Relaxed structures: P-43m Cu3TaS4(110) on I-42d CuGaSe2(110)

2 cells of Cu3TaS4(110) on 2 of CuGaSe2(110), with [1-10] along [1-10]; the film is strained by +2.7% and +1.3% in the plane and −1.3% along its normal. The learned potential PET-MAD placed the film on the substrate, for up to three pairs of terminations. DFT then relaxed up to 6 Å on each side of the interface, with the rest of the substrate held and the rest of the film rigid, and the same atoms of each slab alone.

The interface (54 Cu, 24 Ga, 40 S, 48 Se and 10 Ta atoms), relaxed in r2SCAN+rVV10:
176
Lattice="4.6083 6.4309 0 -8.9742 6.4309 0 0 0 56" pbc="T T F"
Se -3.401 2.473 6.525
Se -5.584 8.904 6.525
Se -7.938 5.701 6.867
Se -1.146 5.7 6.867
Ga -5.898 6.819 7.446
Ga 0.893 6.819 7.446
Cu -1.494 3.41 7.471
Cu -3.676 9.841 7.471
Cu -6.474 9.459 8.667
Cu 0.317 9.459 8.667
Se 0.098 2.423 8.88
Se -4.485 5.522 8.875
Se 2.306 5.522 8.875
Ga -2.25 6.434 8.864
Ga 4.541 6.435 8.864
Se -2.085 8.853 8.88
Ga -1.067 3.226 10.835
Cu -5.586 6.423 10.82
Cu 1.205 6.423 10.82
Se -5.537 8.832 10.811
Se 1.254 8.832 10.811
Ga -3.25 9.657 10.835
Se -7.863 5.647 10.855
Se -1.071 5.647 10.855
Cu 0 0 12.814
Se 0.021 2.399 12.829
Ga -4.487 3.215 12.814
Ga 2.304 3.215 12.814
Se -4.448 5.639 12.798
Se 2.343 5.639 12.798
Cu -2.183 6.431 12.814
Se -2.161 8.83 12.829
Se -3.356 2.424 14.807
Cu -1.091 3.215 14.792
Se -1.07 5.615 14.776
Ga -5.579 6.431 14.792
Ga 1.213 6.431 14.792
Se -5.539 8.855 14.807
Cu -3.274 9.646 14.792
Se -3.253 12.045 14.776
Ga 0 0 16.77
Se 0.039 2.424 16.754
Cu -4.487 3.215 16.77
Cu 2.304 3.215 16.77
Se -4.466 5.615 16.785
Se 2.326 5.615 16.785
Ga -2.183 6.431 16.77
Se -2.144 8.855 16.754
Ga -1.091 3.215 18.747
Cu -5.579 6.431 18.747
Cu 1.213 6.431 18.747
Se -5.557 8.83 18.732
Se 1.234 8.83 18.732
Ga -3.274 9.646 18.747
Se -7.843 5.639 18.763
Se -1.052 5.639 18.763
Cu 0 0 20.725
Se 0.021 2.399 20.741
Ga -4.487 3.215 20.725
Ga 2.304 3.215 20.725
Se -4.448 5.639 20.71
Se 2.343 5.639 20.71
Cu -2.183 6.431 20.725
Se -2.161 8.83 20.741
Se -3.356 2.424 22.718
Cu -1.091 3.215 22.703
Se -1.07 5.615 22.688
Ga -5.579 6.431 22.703
Ga 1.213 6.431 22.703
Se -5.539 8.855 22.718
Cu -3.274 9.646 22.703
Se -3.253 12.045 22.688
Ga 0.003 0.017 24.671
Se 0.03 2.44 24.669
Se -4.448 5.603 24.692
Se 2.331 5.611 24.692
Ga -2.169 6.424 24.686
Se -2.148 8.848 24.655
Cu -6.673 9.638 24.691
Cu 0.123 9.629 24.696
Se -7.774 5.604 26.609
Se -5.605 8.718 26.638
Se 1.265 8.807 26.648
Ga -3.375 9.613 26.609
Ga -1.051 3.232 26.703
Se -1.055 5.657 26.696
Cu 1.219 6.38 26.67
Cu -5.415 6.251 26.802
Ga -4.729 3.713 28.048
Cu -0.173 0.263 28.134
Ga 2.208 3.325 28.498
Se -2.124 8.842 28.547
Se 2.388 5.7 28.623
Cu -2.307 6.347 28.627
Se -0.039 2.496 28.758
Se -4.578 5.789 28.961
Cu -3.419 9.25 30.435
Cu 1.051 5.975 30.481
S -5.674 9.029 30.527
S -1.199 5.766 30.562
S -0.191 2.474 32.45
Ta -0.245 4.758 32.416
Ta -4.722 7.966 32.392
Cu 2.028 3.189 32.509
S 1.965 5.499 32.508
S -4.657 5.702 32.484
Cu -2.438 6.417 32.507
S -2.524 8.731 32.459
Cu -1.358 3.139 34.334
S -1.311 5.511 34.331
Cu -5.836 6.373 34.343
S -5.778 8.73 34.298
Cu -3.6 9.578 34.34
Cu 0.87 6.351 34.369
S 1.01 8.729 34.363
S -3.471 11.952 34.361
S -0.326 2.283 36.236
S -4.813 5.498 36.236
S 2.084 5.64 36.239
Cu 4.343 6.341 36.241
Ta 2.106 7.949 36.234
S -2.403 8.855 36.239
Cu -0.144 9.556 36.241
Ta -2.381 11.165 36.234
Cu -1.375 3.14 38.139
Cu -5.862 6.356 38.139
Cu 0.927 6.362 38.137
S 1.026 8.732 38.115
Cu -3.56 9.578 38.137
S -3.461 11.947 38.115
S -1.282 5.514 38.161
S -5.769 8.73 38.161
S -0.22 2.424 40.042
Cu 2.039 3.125 40.045
Ta -0.198 4.734 40.038
S 1.978 5.498 40.039
S -4.707 5.64 40.042
Cu -2.448 6.341 40.045
Ta -4.685 7.949 40.038
S -2.509 8.714 40.039
Cu -1.377 3.147 41.94
S -1.279 5.516 41.919
Cu -5.864 6.362 41.94
Cu 0.929 6.356 41.943
S -5.766 8.732 41.919
Cu -3.558 9.571 41.943
S 1.022 8.73 41.964
S -3.465 11.945 41.964
S -0.326 2.283 43.842
S -4.813 5.498 43.842
S 2.084 5.64 43.845
Cu 4.343 6.341 43.848
Ta 2.106 7.949 43.841
S -2.403 8.855 43.845
Cu -0.144 9.556 43.848
Ta -2.381 11.165 43.841
Cu 0.838 6.359 45.691
S 1.011 8.731 45.712
Cu -3.649 9.575 45.691
S -3.476 11.946 45.712
Cu -1.341 3.099 45.768
S -1.309 5.47 45.779
Cu -5.828 6.314 45.768
S -5.796 8.685 45.779
S 2.003 5.55 47.524
S -2.484 8.765 47.524
Cu 2.062 3.198 47.593
Cu -2.425 6.413 47.593
S -0.157 2.476 47.658
Ta -0.219 4.751 47.686
S -4.644 5.691 47.658
Ta -4.706 7.966 47.686
Cu 0.827 6.637 49.052
Cu -3.66 9.853 49.052
S -1.19 5.88 49.488
S -5.677 9.095 49.488

The strained slab of P-43m Cu3TaS4(110) alone (30 Cu, 40 S and 10 Ta atoms), relaxed in r2SCAN+rVV10:
80
Lattice="4.6083 6.4309 0 -8.9742 6.4309 0 0 0 32" pbc="T T F"
S -1.207 5.831 6.539
S -5.695 9.046 6.539
Cu 0.835 6.574 6.913
Cu -3.653 9.789 6.913
S -0.168 2.474 8.365
Cu 2.056 3.2 8.444
Ta -0.227 4.754 8.362
S -4.654 5.689 8.365
Cu -2.431 6.416 8.444
Ta -4.714 7.969 8.362
S 1.995 5.554 8.498
S -2.492 8.77 8.497
Cu -1.339 3.111 10.264
S -1.312 5.478 10.275
Cu -5.826 6.326 10.264
Cu 0.852 6.346 10.343
S -5.799 8.694 10.275
S 1.01 8.727 10.324
Cu -3.635 9.562 10.343
S -3.477 11.942 10.324
S -0.326 2.28 12.196
S -4.813 5.495 12.196
S 2.084 5.637 12.199
Cu 4.343 6.337 12.202
Ta 2.106 7.946 12.195
S -2.403 8.852 12.199
Cu -0.144 9.553 12.202
Ta -2.381 11.161 12.195
Cu -1.375 3.137 14.1
S -1.282 5.511 14.121
Cu -5.862 6.353 14.1
Cu 0.928 6.359 14.097
S -5.769 8.726 14.121
S 1.026 8.728 14.076
Cu -3.56 9.575 14.097
S -3.461 11.944 14.076
S -0.22 2.421 16.003
Cu 2.039 3.122 16.005
Ta -0.198 4.731 15.998
S 1.978 5.495 15.999
S -4.707 5.636 16.003
Cu -2.448 6.337 16.005
Ta -4.685 7.946 15.998
S -2.509 8.711 15.999
Cu -1.377 3.144 17.9
S -1.278 5.513 17.879
Cu -5.864 6.359 17.9
Cu 0.93 6.353 17.903
S -5.766 8.728 17.879
S 1.022 8.726 17.925
Cu -3.557 9.568 17.903
S -3.465 11.942 17.925
S -0.326 2.28 19.803
S -4.813 5.495 19.803
S 2.084 5.637 19.806
Cu 4.343 6.337 19.808
Ta 2.106 7.946 19.802
S -2.403 8.852 19.806
Cu -0.144 9.553 19.808
Ta -2.381 11.161 19.802
Cu -1.341 3.095 21.729
S -1.309 5.466 21.74
Cu -5.828 6.311 21.729
Cu 0.839 6.356 21.652
S -5.796 8.682 21.74
S 1.011 8.727 21.672
Cu -3.649 9.571 21.652
S -3.476 11.943 21.672
S 2.003 5.547 23.484
S -2.484 8.762 23.484
S -0.157 2.473 23.618
Cu 2.062 3.194 23.553
Ta -0.219 4.748 23.647
S -4.644 5.688 23.618
Cu -2.425 6.41 23.553
Ta -4.706 7.963 23.647
Cu 0.827 6.634 25.012
Cu -3.66 9.85 25.012
S -1.19 5.876 25.449
S -5.677 9.092 25.449
